Relaxed point defects in Mg3CdTe4 (P-4m2)

Each is one defect in a periodic cell, named by the atoms that it adds and removes. Nearby atoms may have rearranged, and its site needn't be the most stable one. Unless it was free, the lattice is the bulk crystal's, which may come from another functional.

Cr in place of one Mg atom (Cd6CrMg17Te24, atomic moments summing to 3.3 μB), relaxed in HSE06:
48
Lattice="-9.1421 4.571 0 -9.1421 -9.1421 0 4.571 0 12.8945" pbc="T T T"
Mg -9.137 -9.122 0.007
Mg -9.134 0.005 0.016
Mg -4.582 0.002 0.016
Te -9.166 -6.818 1.573
Te -13.707 -2.288 1.574
Te -9.143 -2.289 1.6
Te -4.578 -2.295 1.6
Te -9.137 2.302 1.606
Te -4.577 2.296 1.604
Cr -6.876 -6.873 3.113
Mg -11.426 -6.848 3.188
Mg -11.438 -2.289 3.182
Mg -6.864 -2.336 3.191
Mg -2.288 -2.282 3.19
Mg -6.855 2.339 3.203
Te -6.862 -0.002 4.75
Te -6.881 -4.69 4.758
Te -11.429 -4.568 4.784
Te -15.981 -4.476 4.792
Te -11.432 -0.002 4.774
Te -2.279 0.006 4.776
Cd -4.581 -4.602 6.438
Cd -9.139 0.003 6.435
Cd -4.581 -0.001 6.428
Cd -13.701 -4.568 6.467
Cd -9.154 -4.592 6.459
Cd 0.004 0.017 6.451
Te -4.561 -6.86 8.147
Te -9.128 -2.286 8.11
Te -4.575 -2.295 8.097
Te 0.009 -2.282 8.114
Te -4.578 2.276 8.122
Te -9.15 -6.859 8.153
Mg -6.855 -6.861 9.723
Mg -11.406 -2.286 9.708
Mg -6.848 -2.281 9.702
Mg -2.287 -2.281 9.686
Mg -6.857 2.292 9.717
Mg -2.303 2.284 9.72
Te -11.426 -4.568 11.306
Te -6.856 -4.565 11.292
Te -2.279 -4.563 11.285
Te -6.842 0.002 11.303
Te -2.289 -0.008 11.304
Te 2.282 -0.001 11.323
Mg -9.134 -4.572 12.886
Mg -4.568 -4.555 12.87
Mg -9.138 -0.002 12.88

Cr in place of one Mg atom (Cd6CrMg17Te24, charge -1, atomic moments summing to 3.8 μB), relaxed in HSE06:
48
Lattice="-9.1421 4.571 0 -9.1421 -9.1421 0 4.571 0 12.8945" pbc="T T T"
Mg -9.15 -9.11 0.018
Mg -9.158 -4.589 0.017
Mg -13.704 -4.539 0.019
Mg -13.706 -0.025 0.021
Mg -9.14 0 0.014
Mg -4.563 0.011 0.012
Te -9.196 -6.853 1.568
Te -13.684 -2.282 1.581
Te -9.124 -2.284 1.602
Te -4.572 -2.282 1.597
Te -9.147 2.29 1.597
Te -4.594 2.293 1.6
Cr -6.881 -6.901 3.089
Mg -11.424 -6.839 3.174
Mg -11.441 -2.29 3.171
Mg -6.851 -2.321 3.222
Mg -2.288 -2.28 3.197
Mg -6.866 2.31 3.217
Te -6.855 -4.623 4.734
Te -15.996 -4.558 4.759
Te -11.424 -4.565 4.792
Te -11.435 0.001 4.784
Te -6.859 -0.003 4.78
Te -2.277 0.01 4.784
Cd -13.751 -4.579 6.42
Cd -9.092 -4.564 6.415
Cd -4.627 -4.569 6.42
Cd -9.149 -0.002 6.449
Cd -4.568 0.002 6.444
Cd 0.051 -0.006 6.424
Te -9.136 -6.856 8.117
Te -4.565 -6.858 8.118
Te -9.147 -2.284 8.133
Te -4.567 -2.282 8.129
Te -0.004 -2.287 8.131
Te -4.56 2.283 8.132
Mg -6.851 -6.853 9.699
Mg -11.434 -2.282 9.717
Mg -6.858 -2.275 9.709
Mg -2.287 -2.288 9.716
Mg -6.852 2.286 9.702
Mg -2.271 2.293 9.708
Te -11.427 -4.571 11.31
Te -6.859 -4.567 11.284
Te -2.287 -4.567 11.313
Te -6.848 0.012 11.302
Te -2.281 0.004 11.308
Te 2.283 -0.003 11.293

Cr in place of one Mg atom (Cd6CrMg17Te24, charge +4, atomic moments summing to 3.3 μB), loosely relaxed in HSE06:
48
Lattice="-9.1421 4.571 0 -9.1421 -9.1421 0 4.571 0 12.8945" pbc="T T T"
Mg -13.761 -4.622 0.016
Te -9.204 -2.272 1.611
Te -4.582 -2.288 1.599
Te -9.13 2.283 1.59
Te -4.512 2.267 1.596
Te -9.052 -6.86 1.66
Te -13.897 -2.287 1.719
Mg -2.278 -2.285 3.126
Mg -6.878 -2.25 3.098
Mg -6.827 2.266 3.081
Mg -11.433 -6.879 3.229
Cr -6.928 -6.858 3.195
Mg -11.448 -2.268 3.219
Te -6.849 -4.696 4.683
Te -15.998 -4.446 4.679
Te -11.434 -4.57 4.774
Te -11.411 0.025 4.776
Te -6.853 0.025 4.76
Te -2.292 -0.031 4.781
Cd -9.17 -4.607 6.395
Cd -4.501 -4.604 6.412
Cd -13.682 -4.525 6.413
Cd -9.121 0.014 6.388
Cd -4.573 -0.023 6.394
Cd -0.038 0.053 6.399
Te -9.083 -2.322 8.099
Te -4.582 -2.292 8.116
Te 0.032 -2.253 8.125
Te -4.625 2.333 8.105
Te -9.121 -6.863 8.165
Te -4.593 -6.833 8.157
Mg -11.386 -2.3 9.694
Mg -2.28 -2.288 9.713
Mg -2.321 2.259 9.718
Mg -6.85 -6.834 9.812
Mg -6.831 -2.302 9.776
Mg -6.859 2.297 9.804
Te -11.408 -4.575 11.263
Te -2.281 -4.589 11.263
Te -6.885 -0.019 11.336
Te -2.299 -0.011 11.286
Te -6.855 -4.557 11.397
Te 2.308 0.024 11.356
Mg -4.509 -4.506 12.892
Mg -0.048 -4.527 12.891
Mg -4.574 0.002 12.89
Mg -0.015 -0.014 12.89
Mg -4.508 4.508 12.871

Cr in place of one Mg atom (Cd6CrMg17Te24, charge -2, atomic moments summing to 3.4 μB), relaxed in HSE06:
48
Lattice="-9.1421 4.571 0 -9.1421 -9.1421 0 4.571 0 12.8945" pbc="T T T"
Mg -9.158 -9.111 0.037
Mg -9.164 -4.596 0.046
Mg -13.708 -0.024 -0.001
Mg -9.142 -0.005 0.027
Te -13.666 -2.285 1.547
Te -9.183 -6.858 1.602
Te -9.13 -2.283 1.617
Te -4.576 -2.284 1.571
Te -9.15 2.284 1.607
Te -4.587 2.284 1.574
Cr -6.831 -6.841 3.086
Mg -11.439 -6.849 3.182
Mg -11.452 -2.294 3.182
Mg -6.84 -2.295 3.217
Mg -2.306 -2.281 3.194
Mg -6.852 2.304 3.209
Te -6.858 -4.587 4.722
Te -15.98 -4.542 4.702
Te -11.425 -4.571 4.786
Te -11.455 0.003 4.768
Te -6.865 0.005 4.773
Te -2.285 -0.001 4.774
Cd -13.767 -4.573 6.403
Cd -4.642 -4.562 6.417
Cd -4.572 0.003 6.443
Cd 0.077 -0.01 6.438
Cd -9.084 -4.564 6.45
Cd -9.168 -0.012 6.484
Te -9.13 -6.855 8.125
Te -4.563 -6.856 8.116
Te -4.563 -2.285 8.134
Te 0.004 -2.289 8.144
Te -4.559 2.293 8.126
Te -9.143 -2.297 8.158
Mg -6.857 -6.852 9.691
Mg -11.429 -2.286 9.72
Mg -6.859 -2.284 9.713
Mg -2.271 -2.299 9.717
Mg -6.856 2.284 9.698
Mg -2.26 2.294 9.699
Te -11.452 -4.577 11.318
Te -6.844 -4.574 11.298
Te -2.312 -4.575 11.328
Te -6.834 0.008 11.306
Te -2.3 0.001 11.307
Te 2.292 -0.001 11.298
Mg -9.141 -4.549 12.892
Mg 0.001 0.004 12.883

V in place of one Mg atom (Cd6Mg17Te24V, charge +3), relaxed in r2SCAN+rVV10:
48
Lattice="-9.1421 4.571 0 -9.1421 -9.1421 0 4.571 0 12.8945" pbc="T T T"
Te -9.2 -2.287 1.603
Te -4.589 -2.29 1.611
Te -9.13 2.284 1.618
Te -4.52 2.279 1.608
Te -8.935 -6.856 1.734
Te -13.935 -2.277 1.742
Mg -6.888 -2.221 3.121
Mg -6.83 2.22 3.125
V -6.866 -6.852 3.223
Mg -2.29 -2.284 3.171
Mg -11.451 -6.893 3.264
Mg -11.403 -2.261 3.269
Te -6.862 -4.772 4.66
Te -16.009 -4.354 4.661
Te -11.442 -4.577 4.754
Te -11.438 0.022 4.772
Te -6.848 0 4.788
Te -2.268 -0.027 4.78
Cd -9.136 0.014 6.436
Cd -4.564 0.002 6.447
Cd -13.619 -4.554 6.532
Cd -9.247 -4.596 6.507
Cd -4.464 -4.576 6.512
Cd -0.115 0.013 6.541
Te -9.121 -6.848 8.134
Te -4.618 -6.846 8.12
Te -9.09 -2.292 8.058
Te -4.598 -2.285 8.087
Te 0.048 -2.286 8.099
Te -4.613 2.289 8.088
Mg -11.399 -2.294 9.615
Mg -2.279 -2.27 9.645
Mg -6.848 -2.298 9.715
Mg -2.317 2.284 9.676
Mg -6.867 -6.849 9.765
Mg -6.854 2.292 9.753
Te -2.276 -4.592 11.225
Te -11.417 -4.544 11.257
Te -6.864 -0.026 11.325
Te -2.298 0 11.26
Te -6.853 -4.561 11.366
Te 2.295 0.018 11.351
Mg -4.509 -4.489 12.834
Mg -0.037 -4.471 12.822
Mg -4.526 4.473 12.84
Mg -9.179 -4.656 12.851
Mg -4.555 0.009 12.873
Mg -0.034 -0.015 12.871

V in place of one Mg atom (Cd6Mg17Te24V, charge +1, atomic moments summing to 1.8 μB), relaxed in r2SCAN+rVV10:
48
Lattice="-9.1421 4.571 0 -9.1421 -9.1421 0 4.571 0 12.8945" pbc="T T T"
Mg -13.737 -4.598 0.004
Te -9.191 -2.28 1.602
Te -4.584 -2.283 1.598
Te -9.14 2.277 1.6
Te -4.532 2.272 1.599
Te -9.049 -6.854 1.664
Te -13.821 -2.28 1.666
Mg -11.421 -6.869 3.234
V -6.864 -6.849 3.222
Mg -11.446 -2.27 3.236
Mg -6.883 -2.269 3.153
Mg -2.291 -2.282 3.187
Mg -6.839 2.274 3.155
Te -6.862 -4.645 4.732
Te -15.993 -4.489 4.73
Te -11.437 -4.57 4.782
Te -11.425 0.016 4.79
Te -6.854 0.002 4.772
Te -2.28 -0.012 4.791
Cd -9.13 0.006 6.444
Cd -4.576 0 6.44
Cd -13.695 -4.552 6.47
Cd -9.173 -4.596 6.457
Cd -4.542 -4.586 6.458
Cd -0.02 0.017 6.462
Te -9.128 -6.857 8.128
Te -4.586 -6.85 8.126
Te -9.11 -2.299 8.083
Te -4.588 -2.293 8.091
Te 0.029 -2.274 8.099
Te -4.595 2.292 8.094
Mg -6.859 -6.847 9.734
Mg -11.405 -2.29 9.66
Mg -6.849 -2.299 9.708
Mg -2.282 -2.277 9.656
Mg -6.854 2.288 9.724
Mg -2.303 2.286 9.676
Te -11.416 -4.566 11.275
Te -6.856 -4.567 11.346
Te -2.286 -4.571 11.257
Te -6.876 -0.016 11.31
Te -2.296 -0.002 11.271
Te 2.306 0.01 11.325
Mg -4.536 -4.543 12.884
Mg -0.033 -4.541 12.878
Mg -4.573 0 12.878
Mg -0.012 -0.007 12.873
Mg -4.534 4.542 12.888

V in place of one Mg atom (Cd6Mg17Te24V, charge -1, atomic moments summing to 3 μB), relaxed in r2SCAN+rVV10:
48
Lattice="-9.1421 4.571 0 -9.1421 -9.1421 0 4.571 0 12.8945" pbc="T T T"
Mg -9.156 -9.115 0.006
Mg -9.15 -4.584 0.006
Mg -13.706 -4.547 0.009
Mg -13.717 -0.024 0.007
Mg -9.13 -0.003 0.02
Mg -4.573 0.005 0.019
Te -9.223 -6.845 1.581
Te -13.65 -2.279 1.589
Te -9.115 -2.288 1.611
Te -4.571 -2.29 1.604
Te -9.146 2.293 1.607
Te -4.61 2.294 1.609
V -6.87 -6.858 3.025
Mg -11.455 -6.843 3.21
Mg -11.412 -2.294 3.209
Mg -6.845 -2.334 3.23
Mg -2.29 -2.281 3.213
Mg -6.875 2.342 3.246
Te -6.855 -4.67 4.724
Te -15.992 -4.457 4.743
Te -11.423 -4.568 4.815
Te -11.436 0.002 4.801
Te -6.857 -0.002 4.786
Te -2.28 0.004 4.801
Cd -13.76 -4.576 6.424
Cd -9.084 -4.58 6.421
Cd -4.636 -4.577 6.425
Cd 0.062 -0.012 6.424
Cd -9.145 0 6.451
Cd -4.569 0 6.451
Te -9.137 -6.864 8.117
Te -4.564 -6.859 8.118
Te -9.133 -2.286 8.113
Te -4.577 -2.285 8.116
Te 0.007 -2.296 8.127
Te -4.569 2.279 8.123
Mg -6.851 -6.854 9.694
Mg -11.424 -2.283 9.695
Mg -6.859 -2.272 9.704
Mg -2.287 -2.289 9.693
Mg -6.85 2.275 9.702
Mg -2.277 2.288 9.694
Te -11.43 -4.571 11.3
Te -6.861 -4.564 11.282
Te -2.291 -4.569 11.293
Te -6.843 0.006 11.309
Te -2.281 -0.002 11.299
Te 2.272 -0.005 11.293

V in place of one Mg atom (Cd6Mg17Te24V, charge -3, atomic moments summing to 2.8 μB), relaxed in r2SCAN+rVV10:
48
Lattice="-9.1421 4.571 0 -9.1421 -9.1421 0 4.571 0 12.8945" pbc="T T T"
Mg -4.621 -4.597 0.042
Mg -13.744 -4.543 0.031
Mg -9.142 -0.004 0.022
Mg -9.116 -9.094 0.063
Mg -9.181 -4.6 0.084
Te -9.262 -6.856 1.622
Te -13.577 -2.284 1.556
Te -9.104 -2.267 1.628
Te -4.562 -2.27 1.591
Te -9.16 2.28 1.61
Te -4.606 2.268 1.579
V -6.829 -6.842 2.877
Mg -11.485 -6.835 3.237
Mg -11.405 -2.302 3.231
Mg -6.826 -2.317 3.233
Mg -2.3 -2.272 3.23
Mg -6.864 2.308 3.213
Te -15.952 -4.445 4.526
Te -6.845 -4.697 4.577
Te -11.413 -4.566 4.841
Te -11.475 0.009 4.8
Te -6.876 0 4.793
Te -2.268 0.005 4.811
Cd -13.845 -4.587 6.37
Cd -8.986 -4.552 6.426
Cd -4.739 -4.541 6.416
Cd 0.206 -0.052 6.406
Cd -9.188 -0.011 6.486
Cd -4.562 0.007 6.454
Te -9.115 -6.866 8.101
Te -4.581 -6.858 8.096
Te -4.561 2.279 8.143
Te -9.147 -2.267 8.17
Te -4.578 -2.257 8.164
Te -0.003 -2.332 8.178
Mg -6.858 -6.844 9.689
Mg -11.455 -2.266 9.701
Mg -6.874 -2.267 9.739
Mg -2.279 -2.311 9.733
Mg -6.853 2.259 9.711
Mg -2.238 2.288 9.684
Te -11.447 -4.566 11.291
Te -6.867 -4.571 11.31
Te -2.349 -4.581 11.341
Te -6.861 0.012 11.343
Te -2.279 0.001 11.313
Te 2.321 -0.009 11.292
Mg 0.035 -0.002 12.881

V in place of one Mg atom (Cd6Mg17Te24V, charge -2, atomic moments summing to 3.3 μB), relaxed in r2SCAN+rVV10:
48
Lattice="-9.1421 4.571 0 -9.1421 -9.1421 0 4.571 0 12.8945" pbc="T T T"
Mg -9.133 -9.107 0.036
Mg -9.165 -4.598 0.045
Mg -4.599 -4.603 0.042
Mg -13.731 -4.534 0.034
Mg -9.138 -0.005 0.019
Mg -4.55 0.006 0.013
Te -9.228 -6.858 1.585
Te -13.637 -2.283 1.588
Te -9.106 -2.279 1.614
Te -4.567 -2.277 1.609
Te -9.154 2.281 1.608
Te -4.608 2.284 1.601
V -6.866 -6.867 2.983
Mg -11.449 -6.827 3.201
Mg -11.416 -2.296 3.202
Mg -6.84 -2.336 3.243
Mg -2.29 -2.283 3.224
Mg -6.873 2.336 3.23
Te -6.85 -4.691 4.655
Te -15.978 -4.464 4.656
Te -11.417 -4.562 4.823
Te -11.446 0 4.809
Te -6.861 0.003 4.793
Te -2.272 0.012 4.8
Cd -13.795 -4.586 6.402
Cd -9.035 -4.558 6.404
Cd -4.691 -4.552 6.42
Cd 0.123 -0.031 6.402
Cd -9.157 -0.009 6.459
Cd -4.56 0.003 6.451
Te -9.128 -6.863 8.096
Te -4.571 -6.857 8.102
Te -9.142 -2.269 8.141
Te -4.575 -2.257 8.142
Te -0.002 -2.314 8.143
Te -4.563 2.268 8.136
Mg -6.851 -6.849 9.686
Mg -11.445 -2.274 9.699
Mg -6.863 -2.267 9.722
Mg -2.288 -2.294 9.714
Mg -6.851 2.264 9.704
Mg -2.259 2.286 9.687
Te -11.434 -4.572 11.288
Te -6.87 -4.568 11.289
Te -2.312 -4.57 11.314
Te -6.861 0.01 11.329
Te -2.271 0.002 11.31
Te 2.292 -0.009 11.285

V in place of one Mg atom (Cd6Mg17Te24V, atomic moments summing to 2.5 μB), relaxed in r2SCAN+rVV10:
48
Lattice="-9.1421 4.571 0 -9.1421 -9.1421 0 4.571 0 12.8945" pbc="T T T"
Mg -9.125 -9.115 0.038
Mg -9.124 -4.6 0.038
Mg -9.134 0 0.005
Mg -4.584 0.002 0.005
Te -13.616 -2.279 1.506
Te -9.134 -2.287 1.598
Te -4.582 -2.287 1.605
Te -9.142 2.285 1.603
Te -4.56 2.285 1.613
Te -9.081 -6.856 1.699
V -6.705 -6.855 3.129
Mg -11.416 -6.854 3.226
Mg -11.399 -2.28 3.21
Mg -6.866 -2.316 3.211
Mg -2.289 -2.282 3.197
Mg -6.858 2.32 3.204
Te -11.454 -4.56 4.796
Te -6.921 -4.647 4.766
Te -16.059 -4.496 4.764
Te -11.445 0.006 4.79
Te -6.876 0.005 4.771
Te -2.302 -0.007 4.798
Cd -13.767 -4.555 6.42
Cd -4.622 -4.588 6.415
Cd -9.151 0.005 6.445
Cd -4.599 -0.001 6.435
Cd -9.176 -4.58 6.471
Cd -0.026 0 6.474
Te -9.157 -6.859 8.146
Te -4.576 -6.857 8.108
Te -9.129 -2.283 8.116
Te -4.588 -2.298 8.083
Te 0.007 -2.29 8.128
Te -4.591 2.297 8.085
Mg -6.853 -6.866 9.701
Mg -11.426 -2.284 9.682
Mg -6.845 -2.293 9.703
Mg -2.306 -2.289 9.676
Mg -6.844 2.306 9.706
Mg -2.319 2.289 9.693
Te -11.434 -4.567 11.292
Te -6.822 -4.585 11.301
Te -2.298 -4.571 11.284
Te -6.833 0.007 11.28
Te -2.292 -0.004 11.283
Te 2.296 0.01 11.33
Mg 0.009 -4.527 12.842
Mg -9.128 -4.612 12.854

V in place of one Mg atom (Cd6Mg17Te24V, charge +2, atomic moments summing to 1.1 μB), relaxed in r2SCAN+rVV10:
48
Lattice="-9.1421 4.571 0 -9.1421 -9.1421 0 4.571 0 12.8945" pbc="T T T"
Te -9.195 -2.288 1.595
Te -4.584 -2.288 1.591
Te -9.131 2.283 1.597
Te -4.518 2.276 1.592
Te -9.001 -6.868 1.716
Te -13.855 -2.265 1.718
Mg -6.884 -2.247 3.124
Mg -6.827 2.262 3.125
Mg -11.427 -6.876 3.239
V -6.856 -6.85 3.238
Mg -11.426 -2.274 3.244
Mg -2.287 -2.285 3.166
Te -6.839 -4.682 4.68
Te -16.009 -4.448 4.681
Te -11.436 -4.576 4.774
Te -11.427 0.017 4.773
Te -6.846 0.008 4.76
Te -2.27 -0.02 4.777
Cd -9.122 0.015 6.431
Cd -4.571 0.001 6.433
Cd -9.198 -4.603 6.481
Cd -4.501 -4.585 6.481
Cd -13.66 -4.549 6.502
Cd -0.057 0.021 6.494
Te -9.124 -6.854 8.135
Te -4.6 -6.848 8.125
Te -9.089 -2.294 8.06
Te -4.592 -2.289 8.077
Te 0.04 -2.276 8.089
Te -4.606 2.289 8.084
Mg -11.395 -2.296 9.631
Mg -2.28 -2.272 9.642
Mg -6.842 -2.3 9.711
Mg -6.855 2.292 9.735
Mg -2.309 2.287 9.675
Mg -6.861 -6.847 9.754
Te -2.28 -4.581 11.228
Te -11.408 -4.556 11.26
Te -6.873 -0.02 11.31
Te -2.297 -0.002 11.26
Te 2.31 0.013 11.337
Te -6.847 -4.562 11.363
Mg -0.04 -4.52 12.844
Mg -9.171 -4.614 12.878
Mg -4.51 -4.532 12.864
Mg -4.567 0.002 12.867
Mg -0.018 -0.009 12.861
Mg -4.517 4.524 12.864

V in place of one Mg atom (Cd6Mg17Te24V, charge +2, atomic moments summing to 1.2 μB), relaxed in HSE06:
48
Lattice="-9.1421 4.571 0 -9.1421 -9.1421 0 4.571 0 12.8945" pbc="T T T"
Te -9.177 -2.283 1.594
Te -4.568 -2.283 1.581
Te -9.127 2.284 1.581
Te -4.526 2.278 1.584
Te -9.036 -6.852 1.663
Te -13.827 -2.283 1.673
Mg -6.863 -2.29 3.123
Mg -6.825 2.297 3.12
Mg -11.414 -6.846 3.201
V -6.864 -6.849 3.217
Mg -11.436 -2.296 3.207
Mg -2.27 -2.288 3.152
Te -6.829 -4.656 4.711
Te -16.035 -4.476 4.706
Te -6.848 0.007 4.733
Te -11.437 -4.573 4.776
Te -11.403 0.007 4.757
Te -2.297 -0.003 4.758
Cd -9.175 -4.598 6.459
Cd -4.511 -4.59 6.47
Cd -13.682 -4.542 6.479
Cd -9.113 -0.003 6.458
Cd -4.567 0.003 6.467
Cd -0.037 0.024 6.494
Te -9.147 -6.847 8.138
Te -4.582 -6.848 8.131
Te -9.09 -2.299 8.08
Te -4.577 -2.292 8.085
Te 0.013 -2.279 8.09
Te -4.622 2.299 8.089
Mg -6.859 -6.849 9.742
Mg -11.398 -2.293 9.664
Mg -6.84 -2.299 9.724
Mg -2.283 -2.279 9.687
Mg -6.863 2.286 9.748
Mg -2.313 2.285 9.694
Te -11.415 -4.563 11.273
Te -6.849 -4.565 11.345
Te -2.278 -4.579 11.258
Te -6.873 -0.019 11.312
Te -2.296 0 11.275
Te 2.305 0.011 11.323
Mg -13.672 -4.588 12.877
Mg -9.162 -4.598 12.884
Mg -0.029 -4.552 12.872
Mg -4.528 -4.545 12.876
Mg -4.568 -0.001 12.871
Mg -0.007 -0.003 12.863

V in place of one Mg atom (Cd6Mg17Te24V, atomic moments summing to 2.6 μB), relaxed in HSE06:
48
Lattice="-9.1421 4.571 0 -9.1421 -9.1421 0 4.571 0 12.8945" pbc="T T T"
Mg -9.132 -9.115 0.035
Mg -9.128 -4.6 0.033
Mg -9.136 0.002 0.006
Mg -4.582 0.004 0.007
Te -13.606 -2.279 1.501
Te -9.124 -2.289 1.592
Te -4.579 -2.288 1.599
Te -9.144 2.289 1.598
Te -4.567 2.288 1.61
Te -9.096 -6.856 1.679
V -6.721 -6.853 3.114
Mg -11.419 -6.853 3.212
Mg -11.391 -2.282 3.197
Mg -6.86 -2.312 3.204
Mg -2.289 -2.284 3.189
Mg -6.862 2.317 3.197
Te -11.452 -4.562 4.787
Te -6.913 -4.635 4.76
Te -16.058 -4.505 4.756
Te -11.444 0.001 4.781
Te -6.876 0.004 4.763
Te -2.302 -0.003 4.785
Cd -13.767 -4.559 6.42
Cd -4.618 -4.585 6.419
Cd -9.153 0.004 6.447
Cd -4.598 -0.001 6.438
Cd -9.173 -4.583 6.465
Cd -0.027 0.003 6.467
Te -9.157 -6.859 8.149
Te -4.576 -6.859 8.116
Te -9.137 -2.285 8.125
Te -4.583 -2.296 8.1
Te 0.001 -2.287 8.134
Te -4.585 2.298 8.101
Mg -6.853 -6.867 9.71
Mg -11.429 -2.286 9.697
Mg -6.848 -2.293 9.71
Mg -2.303 -2.289 9.693
Mg -6.847 2.306 9.712
Mg -2.315 2.291 9.707
Te -11.434 -4.567 11.306
Te -6.824 -4.585 11.3
Te -2.295 -4.573 11.295
Te -6.833 0.009 11.283
Te -2.291 -0.003 11.294
Te 2.293 0.007 11.33
Mg 0.013 -4.532 12.846
Mg -9.124 -4.607 12.858

V in place of one Mg atom (Cd6Mg17Te24V, charge -1, atomic moments summing to 3.1 μB), relaxed in HSE06:
48
Lattice="-9.1421 4.571 0 -9.1421 -9.1421 0 4.571 0 12.8945" pbc="T T T"
Mg -9.159 -9.115 0.01
Mg -9.157 -4.587 0.011
Mg -13.704 -4.547 0.014
Mg -13.707 -0.024 0.015
Mg -9.134 -0.001 0.026
Mg -4.572 0.009 0.021
Te -9.234 -6.852 1.567
Te -13.642 -2.284 1.577
Te -9.111 -2.289 1.608
Te -4.571 -2.286 1.599
Te -9.148 2.296 1.603
Te -4.611 2.295 1.606
V -6.874 -6.867 3.034
Mg -11.452 -6.842 3.193
Mg -11.416 -2.294 3.192
Mg -6.843 -2.328 3.229
Mg -2.29 -2.283 3.201
Mg -6.876 2.337 3.233
Te -6.853 -4.642 4.733
Te -15.993 -4.503 4.746
Te -11.426 -4.569 4.802
Te -11.434 0.001 4.789
Te -6.856 0.006 4.775
Te -2.278 0.004 4.788
Cd -13.758 -4.575 6.419
Cd -9.086 -4.578 6.414
Cd -4.631 -4.577 6.421
Cd -9.145 -0.004 6.446
Cd -4.57 0 6.446
Cd 0.06 -0.006 6.421
Te -9.14 -6.86 8.123
Te -4.563 -6.86 8.125
Te -9.142 -2.289 8.123
Te -4.57 -2.287 8.124
Te 0.003 -2.289 8.128
Te -4.563 2.285 8.128
Mg -6.851 -6.856 9.699
Mg -11.427 -2.286 9.709
Mg -6.859 -2.273 9.708
Mg -2.286 -2.289 9.708
Mg -6.85 2.28 9.704
Mg -2.275 2.291 9.708
Te -11.431 -4.57 11.311
Te -6.862 -4.566 11.281
Te -2.286 -4.57 11.308
Te -6.84 0.01 11.308
Te -2.283 0 11.309
Te 2.27 -0.007 11.294

V in place of one Mg atom (Cd6Mg17Te24V, charge +3), relaxed in HSE06:
48
Lattice="-9.1421 4.571 0 -9.1421 -9.1421 0 4.571 0 12.8945" pbc="T T T"
Te -9.21 -2.283 1.604
Te -4.586 -2.287 1.607
Te -9.132 2.279 1.615
Te -4.508 2.274 1.607
Te -8.919 -6.855 1.74
Te -13.956 -2.277 1.75
Mg -6.89 -2.209 3.098
Mg -6.827 2.212 3.101
V -6.868 -6.852 3.204
Mg -2.29 -2.284 3.164
Mg -11.448 -6.897 3.271
Mg -11.408 -2.258 3.27
Te -6.864 -4.803 4.622
Te -15.999 -4.324 4.617
Te -11.44 -4.576 4.745
Te -11.434 0.025 4.764
Te -6.849 0.002 4.778
Te -2.269 -0.032 4.776
Cd -9.135 0.017 6.432
Cd -4.568 -0.001 6.439
Cd -13.598 -4.551 6.545
Cd -9.264 -4.599 6.52
Cd -4.438 -4.579 6.527
Cd -0.135 0.018 6.558
Te -9.119 -6.847 8.15
Te -4.614 -6.847 8.132
Te -9.095 -2.289 8.063
Te -4.601 -2.283 8.093
Te 0.046 -2.287 8.107
Te -4.608 2.286 8.093
Mg -11.397 -2.292 9.628
Mg -6.853 -2.3 9.72
Mg -2.282 -2.267 9.651
Mg -2.317 2.279 9.688
Mg -6.862 -6.848 9.778
Mg -6.851 2.293 9.755
Te -2.282 -4.587 11.229
Te -11.416 -4.548 11.259
Te -6.872 -0.027 11.325
Te -2.299 -0.003 11.271
Te -6.853 -4.561 11.375
Te 2.301 0.018 11.356
Mg -4.509 -4.474 12.833
Mg -0.045 -4.459 12.817
Mg -4.519 4.46 12.837
Mg -9.184 -4.667 12.852
Mg -4.564 0.008 12.871
Mg -0.029 -0.014 12.87

V in place of one Mg atom (Cd6Mg17Te24V, charge -2, atomic moments summing to 3.4 μB), relaxed in HSE06:
48
Lattice="-9.1421 4.571 0 -9.1421 -9.1421 0 4.571 0 12.8945" pbc="T T T"
Mg -9.135 -9.109 0.034
Mg -9.17 -4.593 0.041
Mg -4.593 -4.598 0.042
Mg -13.73 -4.536 0.031
Mg -9.137 -0.003 0.022
Mg -4.549 0.005 0.013
Te -9.235 -6.854 1.58
Te -13.64 -2.282 1.591
Te -9.106 -2.279 1.609
Te -4.561 -2.276 1.601
Te -9.157 2.285 1.599
Te -4.608 2.284 1.593
V -6.877 -6.88 2.99
Mg -11.454 -6.83 3.191
Mg -11.411 -2.295 3.193
Mg -6.837 -2.316 3.219
Mg -2.288 -2.282 3.21
Mg -6.875 2.318 3.205
Te -6.844 -4.652 4.644
Te -15.988 -4.51 4.655
Te -11.418 -4.565 4.805
Te -11.446 0.002 4.791
Te -6.859 0.004 4.778
Te -2.273 0.01 4.78
Cd -13.789 -4.585 6.407
Cd -9.045 -4.56 6.406
Cd -4.677 -4.555 6.424
Cd 0.102 -0.022 6.41
Cd -9.157 -0.009 6.46
Cd -4.559 0.005 6.452
Te -9.125 -6.86 8.106
Te -4.571 -6.857 8.116
Te -9.141 -2.277 8.149
Te -4.573 -2.267 8.149
Te 0.004 -2.305 8.147
Te -4.559 2.275 8.146
Mg -6.851 -6.851 9.697
Mg -11.444 -2.273 9.712
Mg -6.865 -2.265 9.731
Mg -2.282 -2.291 9.724
Mg -6.849 2.265 9.714
Mg -2.255 2.28 9.698
Te -11.437 -4.574 11.295
Te -6.873 -4.567 11.296
Te -2.31 -4.568 11.328
Te -6.858 0.011 11.339
Te -2.271 0 11.323
Te 2.293 -0.01 11.295
